Relaxed crystal structures

MgHfO2 (P63/mmc), relaxed in PBEsol:
{"group": "P6_3/mmc", "cell": {"a": 2.997, "c": 10.79}, "sites": [["Mg", "2a", 0, 0, 0], ["Hf", "2c", "1/3", "2/3", 0.25], ["O", "4f", "1/3", "2/3", 0.609]]}

NaTaO2 (P-6m2), relaxed in r2SCAN:
{"group": "P-6m2", "cell": {"a": 2.935, "c": 23.384}, "sites": [["Na", "1e", "2/3", "1/3", 0], ["O", "2h", "1/3", "2/3", 0.0684], ["Ta", "2g", 0, 0, 0.1246], ["O", "2h", "1/3", "2/3", 0.1813], ["Na", "2g", 0, 0, 0.2518], ["O", "2i", "2/3", "1/3", 0.3192], ["Ta", "2h", "1/3", "2/3", 0.3754], ["O", "2i", "2/3", "1/3", 0.4317], ["Na", "1b", 0, 0, 0.5]]}

NaTaO2 (P-6m2), relaxed in r2SCAN:
{"group": "P-6m2", "cell": {"a": 2.936, "c": 35.037}, "sites": [["Ta", "1a", 0, 0, 0], ["O", "2h", "1/3", "2/3", 0.0375], ["Na", "2i", "2/3", "1/3", 0.0831], ["O", "2h", "1/3", "2/3", 0.1287], ["Ta", "2g", 0, 0, 0.1662], ["O", "2h", "1/3", "2/3", 0.2041], ["Na", "2g", 0, 0, 0.2511], ["O", "2i", "2/3", "1/3", 0.2961], ["Ta", "2h", "1/3", "2/3", 0.3336], ["O", "2i", "2/3", "1/3", 0.3712], ["Na", "2g", 0, 0, 0.4168], ["O", "2i", "2/3", "1/3", 0.4625], ["Ta", "1d", "1/3", "2/3", 0.5]]}

NaTaO2 (P63/mmc), relaxed in r2SCAN:
{"group": "P6_3/mmc", "cell": {"a": 2.94, "c": 23.208}, "sites": [["Na", "2a", 0, 0, 0], ["Na", "2b", 0, 0, 0.25], ["Ta", "4f", "1/3", "2/3", 0.1245], ["O", "4f", "1/3", "2/3", 0.5679], ["O", "4f", "1/3", "2/3", 0.6812]]}

NaTaO2 (P21/m), relaxed in r2SCAN:
{"group": "P2_1/m", "cell": {"a": 5.255, "b": 2.913, "c": 6.116, "beta": 108.13}, "sites": [["Ta", "2e", 0.2121, 0.25, -0.0039], ["Na", "2e", 0.7404, 0.25, 0.4869], ["O", "2e", -0.0018, 0.25, 0.2548], ["O", "2e", 0.5081, 0.25, 0.8063]]}
